Relaxed structures: amorphous Ti85W8Zr7 oxide

A learned potential made each cell by melting and quenching, and DFT then relaxed it at 0 K.

A cell of the glass, with its volume free (O69Ti28W3Zr2), relaxed in r2SCAN+rVV10:
102
Lattice="10.6509 0 0 0 10.6509 0 0 0 10.6509" pbc="T T T"
O 10.033 2.643 0.035
Ti 5.425 3.591 0.049
O 9.037 7.409 0.032
Ti 0.687 10.154 0.309
O 1.37 1.212 0.39
O 6.214 6.913 0.51
O 3.688 2.884 0.625
O 4.341 5.225 0.576
O 2.584 9.695 0.71
Ti 2.574 4.544 0.827
Ti 6.701 0.197 0.905
Ti 3.073 1.131 0.872
O 0.561 8.269 0.904
O 6.202 2.023 0.958
O 9.902 4.906 1.14
O 7.646 9.038 1.286
O 6.541 4.435 1.356
O 1.802 6.209 1.472
O 9.972 10.357 1.517
W 10.275 3.27 1.741
Ti 2.686 7.884 1.68
Ti 9.42 8.529 1.743
O 4.773 10.644 1.651
O 1.435 3.511 1.929
Ti 5.667 6.194 2.197
O 8.65 2.383 2.3
O 4.145 7.161 2.475
O 2.774 1.107 2.728
O 9.826 6.856 2.669
O 7.294 0.34 2.811
Zr 6.692 3.015 2.816
O 0.201 1.642 2.995
O 6.745 7.324 3.197
O 2.11 8.773 3.205
Ti 9.174 0.619 3.289
Ti 4.47 0.403 3.445
O 5.526 4.787 3.541
O 9.053 9.344 3.494
O 10.029 4.126 3.572
O 5.239 1.948 3.714
Ti 7.155 8.969 3.847
W 0.021 6.065 4.08
Ti 1.643 1.472 4.17
O 1.643 5.255 4.242
O 5.446 9.731 4.479
O 7.544 3.78 4.636
O 2.763 2.925 4.665
O 0.511 7.619 4.78
O 3.084 0.003 4.87
O 8.941 1.528 4.879
O 0.638 0.064 4.994
Ti 1.766 9.121 4.952
Ti 9.277 3.362 5.167
Ti 5.987 4.817 5.374
O 9.535 5.57 5.401
O 7.687 8.569 5.471
O 0.495 2.595 5.7
O 3.995 5.205 5.697
W 2.52 4.269 5.875
O 3.208 8.23 5.891
Ti 4.469 9.667 6.17
O 6.727 6.171 6.257
O 5.785 3.442 6.509
Ti 0.191 0.996 6.727
O 1.256 5.403 6.809
O 1.034 8.799 6.846
O 4.452 0.725 6.964
O 5.772 8.889 7.005
O 9.602 10.206 7.009
O 9.205 3.896 7.066
Ti 7.237 7.755 7.075
O 2.918 3.29 7.343
Ti 10.115 5.55 7.324
O 9.226 7.155 7.376
O 1.739 0.895 7.568
O 7.154 1.094 7.602
Ti 2.491 7.674 7.696
Ti 6.387 2.71 8.023
Ti 10.237 8.693 7.957
Ti 3.425 1.55 8.096
O 9.79 1.677 8.197
O 3.641 6.413 8.27
O 3.406 9.105 8.309
Ti 8.426 0.243 8.51
O 8.115 8.988 8.572
O 6.404 7.183 8.784
O 0.883 7.33 8.834
O 5.001 2.35 9.062
Ti 9.352 3.269 9.061
O 9.93 5.076 9.117
O 5.634 4.673 9.189
O 7.626 3.237 9.348
O 10.512 9.883 9.399
Ti 4.942 6.293 9.598
O 3.55 0.593 9.727
O 1.669 4.782 10.047
Ti 4.048 9.42 10.029
O 5.88 9.576 10.221
O 7.961 0.511 10.265
Ti 7.328 8.076 10.252
Zr 0.272 6.359 10.595
O 3.705 7.698 10.58

A cell of the glass, with its volume free (O68Ti28W2Zr3), relaxed in r2SCAN+rVV10:
101
Lattice="10.6304 0 0 0 10.6304 0 0 0 10.6304" pbc="T T T"
O 1.995 3.248 0.08
O 0.134 8.229 0.208
O 7.657 8.018 0.348
O 5.209 5.364 0.48
Ti 4.581 0.756 0.661
O 7.35 4.14 0.658
Ti 1.094 6.584 0.738
O 5.049 2.487 0.813
Ti 7.186 6.02 0.756
O 0.354 0.261 0.953
Ti 0.503 3.168 1.158
O 2.755 6.65 1.183
O 8.128 1.193 1.295
Ti 9.311 7.978 1.314
O 5.798 9.92 1.338
O 8.925 6.116 1.472
O 0.65 4.907 1.598
Zr 4.363 5.727 2.339
O 1.488 2.062 2.368
O 6.378 6.516 2.386
O 0.206 7.187 2.399
O 4.109 0.685 2.492
O 9.485 3.28 2.472
O 3.495 3.949 2.648
O 1.806 9.369 2.568
O 8.855 9.029 2.681
Ti 0.85 0.349 2.765
W 8.238 1.935 2.843
O 6.736 2.882 2.921
Ti 10.069 5.396 3.175
Ti 5.632 10.23 3.236
Ti 3.299 2.319 3.384
O 9.817 0.75 3.62
O 3.527 7.239 3.559
Ti 1.655 7.897 3.555
O 7.282 0.262 3.75
O 5.718 8.511 3.749
O 1.241 5.948 4.048
O 8.78 6.236 3.997
O 5.542 5.016 4.071
O 2.067 0.695 4.295
O 4.796 2.174 4.422
Ti 8.909 9.718 4.376
Zr 6.851 6.686 4.458
O 0.016 8.783 4.545
O 10.332 4.146 4.65
Ti 6.075 3.433 4.817
O 2.304 3.092 4.927
O 4.527 10.191 4.949
O 7.848 2.598 5.076
Ti 4.216 8.216 5.071
Ti 1.475 4.703 5.282
O 2.272 8.333 5.317
O 7.822 8.501 5.32
O 5.261 7.06 5.826
Ti 1.792 1.471 5.873
O 7.459 5.128 5.963
Zr 9.172 3.49 6.206
Ti 0.669 8.732 6.313
O 9.299 10.241 6.299
O 5.103 3.629 6.41
O 2.849 5.384 6.377
O 0.191 2.201 6.469
Ti 4.509 0.185 6.636
O 1.164 10.435 6.685
O 0.34 5.215 6.814
O 6.152 0.845 6.983
O 3.219 1.402 7.067
O 9.851 7.754 7.052
Ti 8.377 8.717 7.168
O 4.095 9.146 7.277
Ti 4.169 4.43 7.637
O 1.69 7.575 7.637
Ti 10.259 0.671 7.711
O 7.172 7.461 7.687
Ti 7.314 5.685 7.804
O 8.739 1.683 7.876
O 8.752 4.32 7.973
W 1.584 5.762 8.044
O 2.18 3.893 8.166
Ti 7.069 0.996 8.504
O 5.749 5.043 8.473
O 3.397 6.157 8.727
Ti 3.563 8.064 8.726
O 7.647 9.839 8.75
O 10.301 9.844 8.839
O 1.012 1.226 8.947
O 4.297 3.075 9.027
Ti 2.51 2.347 9.315
O 6.995 2.723 9.351
O 0.742 5.792 9.631
O 7.99 5.762 9.627
O 5.14 8.233 9.7
O 5.752 0.4 9.764
Ti 8.47 3.839 9.78
O 2.43 8.937 9.752
Ti 1.019 10.166 10.061
Ti 6.465 9.255 10.244
Ti 5.598 3.72 10.287
O 3.028 0.766 10.374
O 9.934 3.049 10.412

A cell of the glass, with its volume free (O69Ti28W3Zr2), relaxed in r2SCAN+rVV10:
102
Lattice="10.61 0 0 0 10.61 0 0 0 10.61" pbc="T T T"
O 3.18 3.511 0.033
O 6.024 9.183 -0.001
O 1.401 8.719 0.109
Ti 10.323 9.673 0.077
O 8.925 8.034 0.384
O 9.125 2.581 0.831
O 9.971 5.252 0.973
O 3.755 9.169 0.964
Ti 5.863 1.735 1.28
O 5.583 3.5 1.366
O 2.454 0.771 1.507
W 6.017 5.333 1.694
Ti 9.244 6.886 1.744
O 1.214 2.747 1.779
Ti 10.23 3.63 1.806
Ti 2.04 9.561 1.773
O 0.121 9.971 1.756
O 7.758 5.576 1.886
O 0.452 7.159 1.97
O 5.465 7.025 2.131
Ti 5.514 9.208 2.083
O 5.138 0.347 2.25
O 7.25 1.81 2.491
O 7.317 9.39 2.576
Ti 2.24 1.9 3.155
O 3.189 6.026 3.152
O 2.205 8.416 3.203
O 9.252 3.361 3.336
O 0.653 4.893 3.282
O 5.44 4.874 3.392
W 1.512 6.561 3.357
O 8.869 7.527 3.493
O 3.704 2.785 3.568
O 4.761 8.677 3.705
O 9.493 0.713 3.85
O 2.078 0.102 3.872
Ti 8.424 9.733 3.981
Ti 7.925 2.05 4.084
Ti 4.843 6.673 4.21
O 0.999 2.235 4.594
Ti 10.332 3.881 4.843
O 6.593 6.661 4.844
Ti 3.343 9.464 4.834
O 7.297 0.414 4.873
Ti 4.824 3.653 4.888
Ti 0.4 0.324 4.994
O 0.993 6.939 5.016
O 10.183 9.298 5.021
O 6.629 3.058 5.081
O 9.407 5.407 5.236
Ti 8.312 6.954 5.163
O 4.384 5.312 5.509
O 3.539 7.693 5.499
O 4.555 10.493 5.549
O 7.85 8.821 5.62
O 9.125 2.738 5.741
O 1.202 4.474 5.921
O 3.889 2.757 6.219
O 1.992 10.084 6.338
Zr 6.29 10.172 6.569
Ti 0.453 6.183 6.683
O 10.299 0.46 6.76
O 9.585 7.374 6.793
Ti 2.318 3.288 6.906
Ti 7.786 3.04 6.959
O 5.54 8.331 7.039
Ti 9.49 9.254 6.982
O 7.289 4.759 7.241
O 6.652 1.595 7.321
Ti 4.1 7.385 7.302
O 1.862 6.886 7.567
O 10.147 4.841 7.734
Ti 1.298 0.088 7.874
O 1.651 1.971 8.004
O 7.961 9.643 7.99
O 2.749 4.418 8.162
O 4.872 5.991 8.178
O 0.128 9.236 8.447
O 5.207 10.544 8.389
O 8.793 2.591 8.493
Ti 6.619 5.542 8.756
O 3.467 8.413 8.789
O 5.363 3.555 8.918
O 7.288 7.201 8.927
Ti 5.65 1.772 8.975
O 2.499 0.094 9.38
W 9.989 4.891 9.531
O 0.13 6.544 9.54
Ti 1.873 7.391 9.461
Ti 3.875 4.728 9.576
Ti 7.543 8.817 9.738
O 8.192 4.868 9.752
Ti 4.153 9.892 9.82
O 0.133 0.838 10.02
Ti 8.925 1.588 9.99
O 0.485 3.547 10.008
O 6.938 1.635 10.28
O 2.839 6.204 10.26
O 4.47 1.228 10.395
Zr 1.996 1.94 10.426
O 8.581 10.347 10.354
O 5.555 5.564 10.525

A cell of the glass, with its volume free (O69Ti28W3Zr2), relaxed in r2SCAN+rVV10:
102
Lattice="10.4507 0 0 0 10.4507 0 0 0 10.4507" pbc="T T T"
O 0.61 6.825 0.13
O 2.114 4.907 0.258
Ti 6.802 8.656 0.449
Ti 3.306 8.614 0.508
O 4.786 9.748 0.475
O 10.24 0.822 0.584
O 6.5 5 0.647
Ti 4.601 1.143 0.896
O 5.655 7.317 0.936
Ti 9.633 7.571 1.112
O 10.107 4.539 1.182
O 6.203 2.275 1.517
O 3.498 2.842 1.479
O 2.425 10.323 1.602
Ti 1.728 6.008 1.726
O 7.157 9.84 1.828
O 8.015 7.28 1.956
O 2.505 7.782 2.007
Ti 0.773 0.239 2.115
O 10.07 9.08 2.061
O 3.659 5.771 2.201
Ti 6.687 5.81 2.348
O 0.86 2.121 2.519
W 10.156 3.489 2.64
O 4.591 0.741 2.735
O 8.7 2.454 2.665
O 1.682 4.51 2.847
O 0.066 6.568 2.778
O 5.391 4.212 2.888
O 7.815 4.648 3.033
Ti 3.53 3.966 3.063
O 4.729 8.81 3.091
Ti 6.786 2.971 3.184
Ti 6.114 10.097 3.262
Ti 3.944 7.062 3.557
Ti 3.254 9.995 3.611
Ti 8.921 8.758 3.678
O 5.809 6.662 3.796
O 1.418 10.398 3.877
O 9.269 0.095 4.128
O 6.796 1.214 4.084
O 10.076 4.241 4.324
O 3.307 2.781 4.397
O 8.354 6.981 4.497
O 7.176 9.133 4.507
Ti 10.036 6.228 4.591
O 2.867 8.309 4.596
O 3.416 5.725 4.762
O 10.308 8.396 4.784
O 6.129 3.382 5.024
O 3.9 0.063 5.19
Ti 8 0.652 5.491
Ti 6.688 7.222 5.507
Ti 0.452 10.1 5.543
O 1.01 6.367 5.63
O 0.615 1.684 5.661
O 8.491 2.316 5.931
Ti 2.264 2.42 5.87
O 5.176 8.071 6.028
Ti 9.925 3.438 6.327
O 1.451 3.98 6.282
O 6.484 5.576 6.297
Ti 3.584 8.907 6.267
O 9.165 5.145 6.448
Ti 2.463 5.669 6.378
O 9.393 10.164 6.583
W 5.711 3.745 6.691
O 1.834 9.817 6.72
O 4.044 4.372 6.87
O 6.955 10.326 6.876
O 7.866 7.542 7.095
O 5.526 2.044 7.273
O 2.795 7.355 7.268
O 2.86 1.878 7.477
Ti 7.929 5.74 7.81
O 4.162 9.964 7.889
O 9.941 3.216 8.122
O 7.01 3.97 8.119
Ti 5.77 0.303 8.201
O 10.449 8.163 8.211
Zr 8.559 9.128 8.164
O 1.324 5.585 8.35
Ti 2.435 0.414 8.447
O 0.646 0.745 8.532
Ti 1.512 7.5 8.747
O 6.21 6.378 8.83
O 8.501 0.708 8.871
O 9.054 5.566 9.199
O 6.618 9.301 9.16
W 9.846 1.717 9.507
Ti 0.296 4.772 9.613
O 2.138 9.163 9.619
O 4.541 4.115 9.694
O 5.795 1.413 9.76
O 1.018 2.985 9.903
O 3.493 7.089 9.936
O 3.205 1.367 9.961
Ti 5.078 6 10.05
Zr 6.686 3.236 10.121
Ti 2.92 3.296 10.249
O 8.628 8.398 10.209
O 8.631 2.916 10.307

A cell of the glass, with its volume free (O68Ti28W2Zr3), relaxed in r2SCAN+rVV10:
101
Lattice="10.5345 0 0 0 10.5345 0 0 0 10.5345" pbc="T T T"
Ti 4.824 7.497 0.045
O 1.375 9.445 0.04
O 0.741 6.976 0.25
Ti 1.505 0.686 0.381
Ti 1.073 5.106 0.486
O 3.073 7.595 0.482
O 3.593 0.31 0.709
O 8.142 10.012 0.709
O 6.859 4.399 0.767
Ti 4.702 4.538 0.78
O 2.873 4.67 0.76
O 7.77 7.495 0.895
O 5.454 8.95 1.025
O 4.619 2.583 1.281
O 8.053 1.983 1.533
O 10.308 4.319 1.451
O 5.118 6.378 1.503
Ti 1.567 7.983 1.71
Ti 7.171 8.872 1.903
O 1.249 1.301 2.041
Zr 8.429 4.06 2.007
Ti 4.413 10.162 2.249
O 6.314 0.17 2.542
O 0.303 8.99 2.542
O 1.431 6.473 2.712
O 5.141 4.403 2.825
O 3.153 8.872 2.784
O 8.2 5.819 2.965
Ti 4.431 2.725 3.102
O 3.547 1.05 3.242
Ti 7.614 1.301 3.343
Ti 5.4 6.179 3.428
O 5.985 7.99 3.362
O 9.264 0.573 3.454
O 8.158 8.805 3.554
Ti 1.716 1.608 3.741
O 7.947 3.12 3.833
O 2.783 3.384 3.8
Ti 9.879 9.487 3.964
O 3.768 6.539 4.075
O 5.657 2.148 4.415
O 0.303 2.512 4.363
O 10.26 5.014 4.464
Ti 1.011 6.367 4.499
O 4.862 9.917 4.464
Ti 3.666 8.31 4.618
O 1.253 10.528 4.647
Ti 8.531 6.087 4.693
O 10.007 7.422 4.725
O 6.542 5.58 4.798
Ti 6.632 8.915 4.987
O 7.359 0.161 5.108
O 1.897 8.06 5.201
Ti 9.922 3.413 5.622
Ti 2.918 3.864 5.633
Zr 6.7 3.706 5.702
O 5.189 7.892 5.736
O 1.962 5.423 5.839
O 2.939 1.94 5.923
O 4.618 4.185 5.914
Zr 4.712 0.806 5.992
O 8.473 4.681 5.988
O 7.884 7.698 5.999
O 10.015 9.549 6.008
O 8.651 2.16 6.286
O 3.3 9.694 6.421
W 1.43 9.764 6.403
Ti 7.61 0.814 6.902
O 6.186 1.935 6.919
O 0.687 3.396 6.891
Ti 9.539 7.882 6.907
O 6.024 9.861 6.953
O 10.305 6.249 7.174
O 1.235 0.663 7.461
O 4.476 6.51 7.452
Ti 5.046 8.278 7.634
O 6.403 4.465 7.666
O 1.045 8.555 7.736
O 2.917 3.934 7.776
Ti 1.078 5.134 7.808
Ti 2.391 2.101 7.984
Ti 4.617 4.877 8.043
O 3.99 1.234 8.175
O 8.28 0.375 8.575
O 2.192 6.34 8.648
O 9.04 8.325 8.57
O 3.739 8.581 8.896
O 6.232 7.911 9.059
O 8.176 5.672 9.285
O 0.556 4.469 9.411
Ti 2.005 7.95 9.405
Ti 7.076 4.198 9.46
O 8.187 2.823 9.559
O 5.071 3.421 9.583
Ti 7.926 7.384 9.628
O 2.177 1.994 9.781
O 5.033 5.726 9.753
O 6.242 0.993 10.141
Ti 4.64 1.577 10.082
W 8.379 1.031 10.316
O 10.166 1.073 10.416

A cell of the glass, with its volume free (O69Ti28W3Zr2), relaxed in r2SCAN+rVV10:
102
Lattice="10.7514 0 0 0 10.7514 0 0 0 10.7514" pbc="T T T"
Ti 5.582 0.445 0.094
O 7.199 10.206 0.131
Ti 0.412 9.682 0.19
O 10.205 4.256 0.442
O 2.226 3.235 0.559
Ti 9.336 2.629 0.733
Ti 1.982 7.228 0.858
Ti 1.931 1.481 1.018
O 6.617 5.461 1.038
O 7.583 3.046 1.122
Ti 5.86 3.808 1.274
O 0.174 7.985 1.31
O 8.172 7.935 1.403
O 5.294 7.369 1.507
O 5.525 1.767 1.717
O 0.262 2.195 1.728
Ti 0.764 4.123 1.652
O 4.76 10.151 1.71
O 0.741 10.5 1.84
O 1.758 5.652 1.922
O 8.81 1.188 2.106
O 2.846 8.147 2.132
O 4.358 4.69 2.223
Ti 6.891 6.845 2.445
Ti 4.516 8.65 2.63
O 2.709 1.165 2.706
Ti 9.827 7.858 2.791
Ti 7.275 1.938 2.915
Ti 10.266 0.425 2.989
Ti 4.528 0.724 3.124
O 10.258 4.28 3.106
O 8.647 6.451 3.23
O 6.475 3.572 3.277
O 9.47 9.544 3.274
O 1.994 3.574 3.519
W 3.223 4.907 3.581
O 6.277 8.293 3.605
O 6.255 0.671 3.864
O 6.232 5.954 3.956
O 4.131 9.824 4.119
O 2.715 6.506 4.215
O 0.059 7.064 4.229
O 0.372 1.206 4.399
Ti 9.814 5.323 4.427
Ti 2.131 1.828 4.547
O 4.045 1.864 4.578
O 8.121 1.95 4.621
Ti 6.589 4.373 5.021
O 4.211 4.489 5
O 8.323 4.625 5.272
Ti 6.494 7.393 5.318
O 10.551 9.594 5.605
O 0.466 4.989 5.714
Ti 1.449 6.871 5.681
O 2.285 8.46 5.746
O 7.76 10.132 5.677
O 2.374 0.375 5.805
W 6.986 1.01 5.811
O 8.162 7.528 5.933
O 5.997 2.84 5.992
Ti 3.592 9.657 5.955
O 2.413 2.952 6.09
O 6.002 5.735 6.33
O 5.324 8.338 6.345
O 5.226 0.523 6.385
Ti 4.218 2.262 6.542
Ti 9.133 9.068 6.477
Ti 0.44 0.251 6.711
O 2.606 5.977 6.836
O 0.123 2.108 7.035
Ti 0.915 3.669 7.134
Ti 4.356 5.532 7.194
O 10.735 7.402 7.224
O 7.748 1.44 7.358
O 9.522 10.427 7.66
O 4.378 3.822 7.831
O 3.763 9.343 7.779
O 1.334 10.271 7.982
O 3.551 1.552 8.203
O 10.275 4.713 8.169
Ti 5.48 8.587 8.415
O 7.16 9.316 8.351
O 4.802 6.621 8.578
O 1.954 3.65 8.716
W 10.372 6.403 8.708
Zr 8.135 0.405 9.131
Zr 2.899 10.498 9.255
O 8.856 7.009 9.427
Ti 3.428 3.034 9.483
O 6.345 1.441 9.624
O 4.817 9.802 9.808
O 0.913 6.52 9.885
O 9.334 1.75 9.985
O 6.31 7.668 10.005
O 9.515 9.574 10.13
O 1.178 0.57 10.312
O 1.97 8.899 10.39
O 4.866 4.134 10.45
Ti 7.92 8.472 10.475
Ti 5.142 6.246 10.581
O 3.608 1.259 10.653
O 3.431 6.508 10.75
